Relaxed point defects in Ni4Nb2O9 (Pbcn)

Each is one defect in a periodic cell, named by the atoms that it adds and removes. Nearby atoms may have rearranged, and its site needn't be the most stable one. Unless it was free, the lattice is the bulk crystal's, which may come from another functional.

One O vacancy (Nb16Ni32O71), relaxed in PBEsol:
119
Lattice="8.6003 -5.0098 0 17.2005 0 0 0 0 14.2477" pbc="T T T"
Ni 11.477 -2.526 0.039
Ni 20.067 -2.53 0.03
Ni 1.406 -0.034 0.035
Ni 10.016 -0.018 0.028
O 14.367 -4.13 1.005
O 22.968 -4.127 1.003
O 7.129 -1.627 1.004
O 15.726 -1.627 1.003
O 8.628 -4.205 1.206
O 17.231 -4.21 1.198
O 4.256 -1.7 1.209
O 12.862 -1.7 1.205
O 11.442 -4.159 1.371
O 20.04 -4.157 1.361
O 10.049 -1.653 1.368
O 18.648 -1.653 1.363
Nb 8.329 -2.523 2.076
Nb 16.924 -2.528 2.07
Nb 4.563 -0.012 2.069
Nb 13.167 -0.016 2.07
Ni 11.508 -2.513 2.63
Ni 20.105 -2.516 2.622
Ni 1.388 -0.011 2.627
Ni 9.989 -0.011 2.623
O 18.5 -3.266 3.545
O 14.217 -0.758 3.55
O 12.9 -3.555 3.562
O 21.503 -3.549 3.554
O 7.29 -3.268 3.566
O 9.906 -3.266 3.556
O 15.88 -3.278 3.551
O 8.603 -1.051 3.568
O 17.198 -1.053 3.555
O 2.99 -0.765 3.559
O 5.604 -0.762 3.566
O 11.595 -0.757 3.551
Ni 5.692 -2.518 4.501
Ni 14.294 -2.514 4.496
Ni 7.21 -0.014 4.501
Ni 15.812 -0.013 4.494
Nb 4.046 -0.041 5.049
Nb 8.868 -2.535 5.063
Nb 17.459 -2.537 5.055
Nb 12.642 -0.027 5.054
O 15.753 -1.656 5.747
O 14.353 -4.163 5.759
O 22.965 -4.156 5.754
O 7.148 -1.66 5.761
O 8.578 -4.223 5.912
O 17.168 -4.23 5.91
O 4.341 -1.719 5.927
O 12.97 -1.692 5.884
O 11.438 -4.153 6.113
O 20.034 -4.16 6.129
O 10.078 -1.675 6.147
O 18.67 -1.68 6.115
Ni 10.063 -4.944 7.14
Ni 5.732 -2.548 7.104
Ni 14.292 -2.543 7.102
Ni 7.186 -0.03 7.098
Ni 15.785 -0.033 7.092
Ni 18.627 -4.996 7.155
Ni 11.422 -2.569 7.189
Ni 20.078 -2.477 7.159
O 7.167 -3.38 8.138
O 15.731 -3.356 8.129
O 5.781 -0.869 8.148
O 14.364 -0.863 8.133
O 12.813 -3.307 8.338
O 21.453 -3.303 8.344
O 8.655 -0.82 8.332
O 17.268 -0.741 8.319
O 18.64 -3.342 8.495
O 11.412 -0.881 8.505
O 2.821 -0.795 8.493
Nb 13.157 -4.989 9.191
Nb 21.73 -5.009 9.185
Nb 16.932 -2.427 9.175
Nb 8.245 -2.428 9.287
Ni 18.572 -4.983 9.749
Ni 10 -4.856 9.691
Ni 11.422 -2.547 9.74
Ni 20.078 -2.469 9.739
O 8.591 -3.934 10.65
O 9.85 -1.763 10.642
O 11.55 -4.222 10.696
O 14.173 -4.223 10.691
O 20.164 -4.226 10.685
O 22.779 -4.241 10.681
O 17.172 -3.937 10.671
O 7.186 -1.7 10.675
O 15.87 -1.72 10.671
O 18.477 -1.72 10.657
O 4.259 -1.435 10.683
O 12.859 -1.444 10.68
Ni 15.777 -4.959 11.625
Ni 24.391 -4.989 11.603
Ni 5.628 -2.488 11.633
Ni 14.269 -2.468 11.612
Nb 12.612 -4.965 12.179
Nb 21.21 -4.977 12.164
Nb 8.849 -2.483 12.214
Nb 17.467 -2.46 12.154
O 7.146 -3.336 12.852
O 15.733 -3.332 12.866
O 5.729 -0.833 12.878
O 14.341 -0.829 12.869
O 12.923 -3.283 13.039
O 21.524 -3.293 13.038
O 8.554 -0.783 13.014
O 17.147 -0.775 13.022
O 10.069 -3.361 13.245
O 18.661 -3.359 13.223
O 2.812 -0.86 13.236
O 11.409 -0.867 13.228
Ni 15.775 -4.961 14.216
Ni 24.369 -4.971 14.213
Ni 5.702 -2.454 14.227
Ni 14.316 -2.458 14.211
